Relaxed crystal structures

AgPH2Se2 (C2/m), relaxed in rev-vdW-DF2:
{"group": "C2/m", "cell": {"a": 10.657, "b": 7.13, "c": 6.419, "beta": 114.2}, "sites": [["Ag", "4g", 0, 0.2304, 0], ["P", "4i", 0.2024, 0, 0.7105], ["H", "8j", 0.125, 0.1574, 0.5863], ["Se", "4i", 0.213, 0, 0.0627], ["Se", "4i", 0.3987, 0, 0.6692]]}

Zn2P2Se6 (R-3), relaxed in rev-vdW-DF2:
{"group": "R-3", "cell": {"a": 6.312, "c": 19.864}, "sites": [["Zn", "6c", 0, 0, 0.1688], ["P", "6c", 0, 0, 0.4436], ["Se", "18f", 0.3285, 0.0044, 0.0813]]}

AgInP2Se6 (R3), relaxed in rev-vdW-DF2:
{"group": "R3", "cell": {"a": 6.524, "c": 19.89}, "sites": [["Ag", "3a", 0, 0, 0.168], ["In", "3a", 0, 0, 0.8141], ["P", "3a", 0, 0, 0.4312], ["P", "3a", 0, 0, 0.5462], ["Se", "9b", 0.3224, -0.0135, 0.0652], ["Se", "9b", 0.6962, 0.0214, 0.911]]}

Mg2P2Se6 (R-3), relaxed in rev-vdW-DF2:
{"group": "R-3", "cell": {"a": 6.418, "c": 20.084}, "sites": [["Mg", "6c", 0, 0, 0.1686], ["P", "6c", 0, 0, 0.4442], ["Se", "18f", 0.3274, -0.0035, 0.0804]]}

Ga2PSe (P-3m1), relaxed in rev-vdW-DF2:
{"group": "P-3m1", "cell": {"a": 3.851, "c": 14.318}, "sites": [["Ga", "2c", 0, 0, 0.0863], ["P", "2d", "1/3", "2/3", 0.1466], ["Ga", "2d", "1/3", "2/3", 0.3083], ["Se", "2d", "2/3", "1/3", 0.3875]]}

Ga2PHSe (P-3m1), relaxed in rev-vdW-DF2:
{"group": "P-3m1", "cell": {"a": 3.85, "c": 16.308}, "sites": [["H", "2d", "1/3", "2/3", 0.0448], ["Ga", "2d", "1/3", "2/3", 0.1406], ["P", "2c", 0, 0, 0.1921], ["Ga", "2c", 0, 0, 0.3333], ["Se", "2d", "2/3", "1/3", 0.403]]}

Zn2P2Se6 (P-31m), relaxed in rev-vdW-DF2:
{"group": "P-31m", "cell": {"a": 6.306, "c": 6.664}, "sites": [["Zn", "2c", "1/3", "2/3", 0], ["P", "2e", 0, 0, 0.1683], ["Se", "6k", 0.3406, 0, 0.2545]]}

Cd2P2Se6 (P-31m), relaxed in rev-vdW-DF2:
{"group": "P-31m", "cell": {"a": 6.537, "c": 6.83}, "sites": [["Cd", "2c", "1/3", "2/3", 0], ["P", "2e", 0, 0, 0.1678], ["Se", "6k", 0.3249, 0, 0.2625]]}

Zn2AsPSe6 (P31m), relaxed in rev-vdW-DF2:
{"group": "P31m", "cell": {"a": 6.37, "c": 6.689}, "sites": [["Zn", "2b", "1/3", "2/3", 0], ["P", "1a", 0, 0, 0.1766], ["As", "1a", 0, 0, 0.8248], ["Se", "3c", 0.3389, 0, 0.256], ["Se", "3c", 0.6412, 0, 0.744]]}

LiAlP2Se6 (P312), relaxed in rev-vdW-DF2:
{"group": "P312", "cell": {"a": 6.292, "c": 6.759}, "sites": [["Li", "1c", "1/3", "2/3", 0], ["Al", "1e", "2/3", "1/3", 0], ["P", "2g", 0, 0, 0.1641], ["Se", "6l", 0.3527, 0.0222, 0.2495]]}
